Relaxed surfaces of VSbO5 (P2/c)

Miller indices refer to the conventional cell with roughly a = 12.2 Å, b = 4.7 Å, c = 5.4 Å, beta = 104.2°. A slab's termination, or an adsorbate's site, needn't be the most stable one. Unless it was free, the lattice is the bulk crystal's, which may come from another functional.

A (010) slab (60 O, 12 Sb and 12 V atoms), relaxed in r2SCAN+rVV10:
84
Lattice="5.396 0 0 2.4052 11.8449 0 0 0 28.1151" pbc="T T F"
O 2.208 1.596 7.186
O 4.293 3.118 7.181
O 6.206 8.727 7.181
O 2.895 10.249 7.186
O 5.25 5.922 7.275
V 3.487 1.708 8.089
V 7.012 10.137 8.089
O 4.047 0 8.203
Sb 5.449 4.229 8.25
Sb 5.05 7.616 8.25
O 1.855 4.571 8.731
O 3.249 7.273 8.731
O 5.576 2.308 9.131
O 4.923 9.537 9.131
O 2.843 2.297 9.682
O 4.433 4.771 9.732
O 6.066 7.074 9.732
O 2.261 9.548 9.682
O 1.349 0 9.89
V 0.882 1.59 10.518
Sb 2.775 4.18 10.472
Sb 2.328 7.664 10.472
V 4.221 10.255 10.518
O 2.552 5.922 11.24
O 1.125 3.446 11.306
O 3.979 8.399 11.306
O 4.982 1.246 11.457
O 5.517 10.599 11.457
O 2.294 1.273 12.014
O 5.25 5.922 12.041
O 2.81 10.572 12.014
O 3.84 3.429 12.07
O 6.659 8.416 12.07
V 3.593 1.616 12.923
Sb 5.505 4.235 12.914
Sb 4.994 7.61 12.914
V 6.907 10.229 12.923
O 4.047 0 13.521
O 1.811 4.696 13.627
O 3.293 7.149 13.627
O 5.523 2.328 13.738
O 4.977 9.517 13.738
O 2.825 2.328 14.377
O 2.279 9.517 14.377
O 4.509 4.696 14.489
O 5.991 7.149 14.489
O 1.349 0 14.594
V 0.895 1.616 15.192
Sb 2.807 4.235 15.201
Sb 2.296 7.61 15.201
V 4.209 10.229 15.192
O 1.142 3.429 16.045
O 3.961 8.416 16.045
O 4.992 1.273 16.101
O 2.552 5.922 16.074
O 5.508 10.572 16.101
O 2.284 1.246 16.658
O 2.819 10.599 16.658
O 3.823 3.446 16.809
O 6.677 8.399 16.809
O 5.25 5.922 16.875
V 3.58 1.59 17.597
Sb 5.473 4.18 17.643
Sb 5.026 7.664 17.643
V 6.919 10.255 17.597
O 4.047 0 18.225
O 5.541 2.297 18.433
O 1.735 4.771 18.383
O 3.368 7.074 18.383
O 4.959 9.548 18.433
O 2.878 2.308 18.984
O 2.225 9.537 18.984
O 4.553 4.571 19.385
O 5.947 7.273 19.385
O 1.349 0 19.912
Sb 2.751 4.229 19.865
Sb 2.352 7.616 19.865
V 0.789 1.708 20.026
V 4.314 10.137 20.026
O 2.552 5.922 20.84
O 4.906 1.596 20.929
O 1.595 3.118 20.934
O 3.508 8.727 20.934
O 5.594 10.249 20.929

A (100) slab (20 O, 4 Sb and 4 V atoms), relaxed in r2SCAN+rVV10 with the first 12 atoms held:
28
Lattice="4.7172 0 0 0 5.396 0 0 0 25.2972" pbc="T T F"
O 0.42 0.598 11.046
O 4.297 3.296 11.046
Sb 1.155 2.291 11.494
Sb 3.562 4.989 11.494
O 2.75 1.269 12.31
O 1.968 3.967 12.31
O 0.325 2.302 13.418
O 4.392 5 13.418
V 3.584 1.54 14.102
V 1.133 4.238 14.102
O 2.06 0.124 14.459
O 2.657 2.822 14.459
O 2.056 1.076 7.186
O 2.661 3.774 7.186
Sb 1.297 2.67 8.038
Sb 3.42 5.368 8.038
O 4.37 1.676 8.176
O 0.348 4.374 8.176
O 2.008 2.564 9.811
O 2.709 5.262 9.811
O 4.171 1.06 15.705
O 0.546 3.758 15.705
V 3.316 0.59 17.202
O 1.892 1.588 17.244
V 1.401 3.288 17.202
O 2.826 4.286 17.244
O 4.228 0.936 18.428
O 0.489 3.634 18.428

A (010) slab (100 O, 20 Sb and 20 V atoms), relaxed in r2SCAN+rVV10 with the first 56 atoms held:
140
Lattice="5.396 0 0 2.4052 11.8449 0 0 0 37.5495" pbc="T T F"
O 2.801 2.3 14.383
O 2.302 9.545 14.383
O 4.505 4.672 14.477
O 5.994 7.173 14.477
O 1.349 0 14.621
V 0.865 1.616 15.191
Sb 2.812 4.223 15.212
Sb 2.291 7.622 15.212
V 4.238 10.229 15.191
O 1.137 3.407 16.025
O 3.967 8.438 16.025
O 4.98 1.259 16.118
O 2.552 5.922 16.065
O 5.52 10.586 16.118
O 2.282 1.259 16.714
O 2.822 10.586 16.714
O 3.835 3.407 16.807
O 5.25 5.922 16.768
O 6.665 8.438 16.807
V 3.563 1.616 17.642
Sb 5.51 4.223 17.62
Sb 4.989 7.622 17.62
V 6.936 10.229 17.642
O 4.047 0 18.211
O 5.499 2.3 18.45
O 1.807 4.672 18.355
O 3.296 7.173 18.355
O 5 9.545 18.45
O 2.801 2.3 19.1
O 2.302 9.545 19.1
O 4.505 4.672 19.195
O 5.994 7.173 19.195
O 1.349 0 19.338
V 0.865 1.616 19.908
Sb 2.812 4.223 19.93
Sb 2.291 7.622 19.93
V 4.238 10.229 19.908
O 1.137 3.407 20.742
O 3.967 8.438 20.742
O 4.98 1.259 20.835
O 2.552 5.922 20.782
O 5.52 10.586 20.835
O 2.282 1.259 21.432
O 2.822 10.586 21.432
O 3.835 3.407 21.524
O 5.25 5.922 21.485
O 6.665 8.438 21.524
Sb 5.51 4.223 22.337
Sb 4.989 7.622 22.337
V 3.563 1.616 22.359
V 6.936 10.229 22.359
O 4.047 0 22.929
O 1.807 4.672 23.072
O 3.296 7.173 23.072
O 5.499 2.3 23.167
O 5 9.545 23.167
O 2.207 1.592 7.183
O 4.288 3.121 7.181
O 6.211 8.724 7.181
O 2.897 10.253 7.183
O 5.25 5.922 7.276
V 3.486 1.708 8.087
V 7.014 10.137 8.087
O 4.047 0 8.202
Sb 5.448 4.228 8.251
Sb 5.051 7.616 8.251
O 1.853 4.574 8.732
O 3.25 7.271 8.732
O 5.574 2.31 9.125
O 4.925 9.535 9.125
O 2.839 2.299 9.68
O 4.434 4.771 9.735
O 6.065 7.074 9.735
O 2.264 9.546 9.68
O 1.349 0 9.879
V 0.879 1.586 10.512
Sb 2.774 4.18 10.472
Sb 2.329 7.665 10.472
V 4.224 10.259 10.512
O 2.552 5.922 11.243
O 1.121 3.445 11.304
O 3.982 8.4 11.304
O 4.978 1.243 11.447
O 5.521 10.602 11.447
O 2.284 1.267 12.008
O 5.25 5.922 12.047
O 2.82 10.578 12.008
O 3.835 3.424 12.07
O 6.665 8.421 12.07
V 3.579 1.612 12.924
Sb 5.507 4.229 12.907
Sb 4.992 7.616 12.907
V 6.921 10.233 12.924
O 4.047 0 13.517
O 1.809 4.679 13.635
O 3.294 7.166 13.635
O 5.499 2.31 13.736
O 5.001 9.535 13.736
O 2.801 2.31 23.814
O 2.303 9.535 23.814
O 4.507 4.679 23.915
O 5.992 7.166 23.915
O 1.349 0 24.033
V 0.881 1.612 24.626
Sb 2.809 4.229 24.642
Sb 2.294 7.616 24.642
V 4.223 10.233 24.626
O 4.982 1.267 25.541
O 1.137 3.424 25.48
O 2.552 5.922 25.503
O 3.967 8.421 25.48
O 5.518 10.578 25.541
O 2.28 1.243 26.102
O 2.823 10.602 26.102
O 3.819 3.445 26.246
O 6.68 8.4 26.246
O 5.25 5.922 26.307
V 3.577 1.586 27.038
V 6.922 10.259 27.038
Sb 5.472 4.18 27.078
Sb 5.027 7.665 27.078
O 4.047 0 27.67
O 1.736 4.771 27.815
O 3.367 7.074 27.815
O 5.537 2.299 27.87
O 4.962 9.546 27.87
O 2.876 2.31 28.425
O 2.227 9.535 28.425
O 4.551 4.574 28.818
O 5.948 7.271 28.818
O 1.349 0 29.348
Sb 2.75 4.228 29.299
Sb 2.353 7.616 29.299
V 0.788 1.708 29.463
V 4.316 10.137 29.463
O 2.552 5.922 30.274
O 4.905 1.592 30.366
O 1.59 3.121 30.369
O 3.513 8.724 30.369
O 5.595 10.253 30.366
